Relaxed surfaces of InSnTe2 (P4/mmm)

Miller indices refer to the conventional cell with roughly a = 4.4 Å, c = 6.2 Å. A slab's termination, or an adsorbate's site, needn't be the most stable one. Unless it was free, the lattice is the bulk crystal's, which may come from another functional.

A (001) slab (2 In, 2 Sn and 4 Te atoms), relaxed in r2SCAN with the first 4 atoms held:
8
Lattice="4.4567 0 0 0 4.4567 0 0 0 23.8041" pbc="T T F"
Te 0 0 10.325
Sn 2.228 2.228 10.325
In 0 0 13.479
Te 2.228 2.228 13.479
Te 2.228 2.228 7.155
In 0 0 7.306
Sn 2.228 2.228 16.471
Te 0 0 16.558

A (001) slab (4 In, 4 Sn and 8 Te atoms), relaxed in r2SCAN:
16
Lattice="4.4567 0 0 0 8.9135 0 0 0 26.9588" pbc="T T F"
Te 0 8.684 7.266
Sn 2.228 6.743 7.386
In 0 0.06 10.202
Te 2.228 2.121 10.283
Te 2.228 6.821 10.35
In 0 4.503 10.354
Sn 2.228 2.237 13.29
Te 0 4.487 13.434
Te 0 0.03 13.525
Sn 2.228 6.694 13.668
In 0 0.046 16.605
Te 2.228 2.364 16.609
Te 2.228 6.577 16.676
In 0 4.517 16.757
Sn 2.228 2.287 19.573
Te 0 4.227 19.692

A (110) slab (5 In, 5 Sn and 10 Te atoms), relaxed in r2SCAN:
20
Lattice="6.3028 0 0 0 6.3094 0 0 0 26.9456" pbc="T T F"
Te 3.151 0 7.065
Te 0 3.155 7.083
In 0 0 7.336
Sn 3.151 3.155 7.296
In 3.151 0 10.191
Sn 0 3.155 10.169
Te 0 0 10.337
Te 3.151 3.155 10.267
In 0 0 13.473
Te 3.151 0 13.473
Te 0 3.155 13.473
Sn 3.151 3.155 13.473
Te 0 0 16.608
Te 3.151 3.155 16.679
In 3.151 0 16.754
Sn 0 3.155 16.776
In 0 0 19.61
Sn 3.151 3.155 19.649
Te 3.151 0 19.88
Te 0 3.155 19.863

A (114) slab (8 In, 8 Sn and 16 Te atoms), relaxed in r2SCAN:
32
Lattice="6.3028 0 0 0 14.0964 0 0 0 24.2137" pbc="T T F"
Te 3.151 13.899 7.065
Te 0 7.104 7.191
In 0 13.892 7.332
Sn 3.151 7.002 7.371
Te 3.151 4.313 8.498
Sn 0 4.509 8.583
Te 0 11.115 8.573
In 3.151 11.346 8.709
Sn 3.151 1.196 9.699
Te 0 1.345 9.938
In 0 8.361 9.874
Te 3.151 8.334 10.039
Sn 0 12.7 11.199
In 3.151 5.548 11.323
Te 0 5.651 11.355
Te 3.151 12.743 11.377
Te 0 9.82 12.837
Te 3.151 2.815 12.858
In 0 2.918 12.891
Sn 3.151 9.862 13.015
Te 0 0.132 14.175
In 3.151 0.105 14.339
Te 3.151 7.121 14.276
Sn 0 7.27 14.515
In 0 11.216 15.504
Sn 3.151 3.957 15.631
Te 3.151 11.447 15.641
Te 0 4.153 15.715
Sn 0 1.464 16.843
In 3.151 8.67 16.882
Te 3.151 1.363 17.022
Te 0 8.663 17.148

A (111) slab (12 In, 12 Sn and 24 Te atoms), relaxed in r2SCAN:
48
Lattice="6.3028 0 0 0 14.1053 0 0 0 31.2557" pbc="T T F"
Te 0 2.762 7.105
Sn 3.151 2.883 7.346
Te 3.151 5.6 8.501
Te 0 12.587 8.486
In 0 5.322 8.667
In 3.151 12.666 8.753
Sn 0 1.251 9.643
Te 3.151 1.432 9.9
Te 0 8.456 9.883
Sn 3.151 8.451 10.093
In 0 11.262 11.175
Te 0 4.204 11.43
In 3.151 4.276 11.369
Te 3.151 11.25 11.466
Sn 0 7.103 12.546
Te 3.151 7.136 12.711
Te 0 14.05 12.807
Sn 3.151 14.082 12.97
In 0 2.767 14.205
Te 3.151 2.802 14.245
Te 0 9.905 14.181
In 3.151 9.885 14.33
Sn 0 12.71 15.477
Te 0 5.623 15.6
Te 3.151 12.731 15.656
Sn 3.151 5.644 15.779
In 0 8.469 16.926
Te 0 1.446 17.011
In 3.151 1.482 17.05
Te 3.151 8.449 17.075
Sn 0 4.271 18.286
Te 3.151 4.304 18.448
Te 0 11.218 18.545
Sn 3.151 11.251 18.709
Te 3.151 0.044 19.826
Te 0 7.103 19.79
In 0 14.077 19.886
In 3.151 7.091 20.081
Sn 0 9.903 21.163
Te 0 2.816 21.356
Te 3.151 9.898 21.373
Sn 3.151 2.997 21.613
In 0 5.688 22.503
In 3.151 13.032 22.589
Te 3.151 5.767 22.77
Te 0 12.753 22.755
Sn 0 1.365 23.91
Te 3.151 1.486 24.15
